Relaxed surfaces of AcScS3 (Pnma)

Miller indices refer to the conventional cell with roughly a = 7.2 Å, b = 9.8 Å, c = 6.7 Å. A slab's termination, or an adsorbate's site, needn't be the most stable one. Unless it was free, the lattice is the bulk crystal's, which may come from another functional.

A (100) slab (8 Ac, 24 S and 8 Sc atoms), relaxed in r2SCAN+rVV10:
40
Lattice="6.6985 0 0 0 9.7499 0 0 0 29.4731" pbc="T T F"
S 4.441 5.063 8.131
S 4.441 9.562 8.131
S 0.653 7.312 8.795
Ac 3.593 2.437 9.204
S 6.526 2.437 9.245
Sc 6.533 5.04 9.369
Sc 6.533 9.585 9.369
Ac 3.421 7.312 9.805
S 2.023 0.388 10.758
S 2.023 4.487 10.758
S 5.442 5.379 11.571
S 5.442 9.246 11.571
Ac 0.246 2.437 12.275
S 2.675 7.312 12.77
S 3.997 2.437 12.902
Sc 3.311 4.911 12.907
Sc 3.311 9.714 12.907
Ac 6.541 7.312 13.613
S 1.257 0.485 14.338
S 1.257 4.39 14.338
S 4.606 5.36 15.135
S 4.606 9.265 15.135
Ac 3.191 2.437 15.86
Sc 6.66 0.036 16.566
Sc 6.66 4.839 16.566
S 0.648 7.312 16.571
S 6.025 2.437 16.703
Ac 3.596 7.312 17.198
S 2.093 0.504 17.902
S 2.093 4.371 17.902
S 5.372 5.263 18.715
S 5.372 9.362 18.715
Ac 0.072 2.437 19.668
Sc 3.184 0.165 20.104
Sc 3.184 4.71 20.104
S 3.177 7.312 20.228
Ac 0.244 7.312 20.269
S 4.002 2.437 20.678
S 1.091 0.188 21.342
S 1.091 4.687 21.342

A (121) slab (12 Ac, 36 S and 12 Sc atoms), relaxed in r2SCAN+rVV10:
60
Lattice="9.8673 0 0 -0.7727 13.8502 0 0 0 25.6512" pbc="T T F"
S 7.143 4.072 8.035
S 2.153 6.247 8.092
S 1.871 13.102 8.106
S 7.359 10.961 8.181
S 4.831 8.469 8.552
Sc 2.677 1.288 9.334
Sc 7.553 2.012 9.329
S 0.247 2.381 9.268
Ac 9.513 5.373 9.269
Ac 4.791 5.461 9.258
Sc 2.474 8.338 9.366
Sc 7.127 8.901 9.445
S 5.227 1.133 9.463
Ac 4.923 12.037 9.615
Ac -0.108 11.761 9.744
S -0.121 8.556 9.772
S 2.547 10.579 10.706
S 7.545 13.555 10.708
S 3.136 3.573 10.824
S 7.004 6.629 10.795
S 6.452 10.122 11.43
S 2.285 0.217 11.508
S 7.22 3.036 11.517
S 3.112 7.187 11.465
S 0.185 5.201 12.145
Ac 0.05 2.035 12.33
Ac 4.722 1.861 12.698
Sc 2.66 5.117 12.826
Sc 7.594 5.117 12.826
Sc 2.274 12.042 12.826
Sc 7.207 12.042 12.826
S 4.723 12.83 12.754
S -0.176 11.254 12.897
Ac 0.598 8.373 12.953
Ac 5.27 8.199 13.321
S 5.135 5.032 13.506
S 7.967 7.197 14.134
S 3.035 10.017 14.143
S 8.735 0.111 14.221
S 2.208 3.046 14.186
S 2.184 6.66 14.827
S 8.183 3.604 14.856
S 6.869 10.529 14.943
S 2.001 13.505 14.945
S 5.441 1.678 15.88
Ac 4.655 12.323 15.907
Ac -0.375 12.047 16.036
Sc 8.06 1.333 16.206
S 0.093 9.1 16.188
Sc 2.846 1.896 16.285
Sc 7.635 8.222 16.322
Sc 2.643 8.946 16.318
Ac 0.529 4.772 16.393
Ac 5.674 4.861 16.382
S 5.073 7.853 16.384
S 0.489 1.765 17.099
S 2.676 10.982 17.545
S 7.056 13.123 17.47
S 3.167 3.987 17.559
S 8.044 6.162 17.617

A (001) slab (8 Ac, 24 S and 8 Sc atoms), relaxed in r2SCAN+rVV10:
40
Lattice="7.2453 0 0 0 9.7499 0 0 0 28.365" pbc="T T F"
S 5.954 0.214 7.968
S 5.954 4.661 7.968
S 3.646 7.312 8.752
Ac 0.254 2.437 9.163
Sc 3.877 4.886 9.226
Sc 3.877 9.739 9.226
Ac 6.619 7.312 9.315
S 3.284 2.437 9.541
S 1.392 5.283 10.387
S 1.392 9.342 10.387
S 5.029 5.309 11.349
S 5.029 9.316 11.349
S 7.059 2.437 11.97
Ac 2.961 7.312 12.201
Sc 0.052 4.892 12.543
Sc 0.052 9.733 12.543
Ac 4.174 2.437 12.628
S 0.16 7.312 13.222
S 2.217 0.501 13.765
S 2.217 4.374 13.765
S 5.839 0.501 14.6
S 5.839 4.374 14.6
S 3.782 7.312 15.143
Ac 0.552 2.437 15.737
Sc 3.674 4.892 15.822
Sc 3.674 9.733 15.822
Ac 6.584 7.312 16.164
S 3.436 2.437 16.395
S 1.407 5.309 17.016
S 1.407 9.316 17.016
S 5.014 5.283 17.978
S 5.014 9.342 17.978
S 6.907 2.437 18.824
Ac 2.997 7.312 19.05
Sc 0.254 4.886 19.139
Sc 0.254 9.739 19.139
Ac 3.877 2.437 19.202
S 0.024 7.312 19.614
S 2.331 0.214 20.397
S 2.331 4.661 20.397

A (101) slab (12 Ac, 36 S and 12 Sc atoms), relaxed in r2SCAN+rVV10:
60
Lattice="9.7499 0 0 0 9.8673 0 0 0 30.6114" pbc="T T F"
S 0.555 1.628 7.878
S 4.32 1.628 7.878
Ac 2.437 3.817 8.448
Ac 2.437 9.577 8.791
S 2.437 6.672 9.333
S 5.167 4.405 9.812
S 9.458 4.405 9.812
S 7.312 1.516 10.129
Sc 4.941 1.904 10.271
Sc 9.684 1.904 10.271
Sc 0.075 6.707 10.554
Sc 4.8 6.707 10.554
S 2.437 2.179 10.838
S 7.312 7.087 10.867
S 0.399 9.193 10.943
S 4.476 9.193 10.943
Ac 7.312 4.321 12.121
Ac 7.312 9.641 12.495
S 0.605 6.061 12.846
S 4.27 6.061 12.846
S 5.272 2.261 12.88
S 9.353 2.261 12.88
Ac 2.437 8.61 13.23
Ac 2.437 3.717 13.383
S 5.367 8.905 14.703
S 9.258 8.905 14.703
S 2.437 1.161 14.848
S 7.312 5.789 14.816
Sc 0 1.501 15.306
Sc 4.875 1.501 15.306
Sc 0 6.435 15.306
Sc 4.875 6.435 15.306
S 7.312 1.84 15.763
S 2.437 7.08 15.795
S 0.492 3.964 15.908
S 4.383 3.964 15.908
Ac 7.312 9.152 17.228
Ac 7.312 4.259 17.381
S 0.397 0.74 17.731
S 4.478 0.74 17.731
S 5.48 6.808 17.765
S 9.145 6.808 17.765
Ac 2.437 3.228 18.116
Ac 2.437 8.548 18.49
S 5.274 3.676 19.668
S 9.351 3.676 19.668
S 2.437 5.782 19.744
S 7.312 0.822 19.774
Sc 4.95 6.162 20.057
Sc 9.675 6.162 20.057
Sc 0.066 1.097 20.34
Sc 4.809 1.097 20.34
S 2.437 1.486 20.483
S 0.292 8.464 20.799
S 4.583 8.464 20.799
S 7.312 6.197 21.278
Ac 7.312 3.292 21.82
Ac 7.312 9.052 22.163
S 5.43 1.374 22.734
S 9.195 1.374 22.734
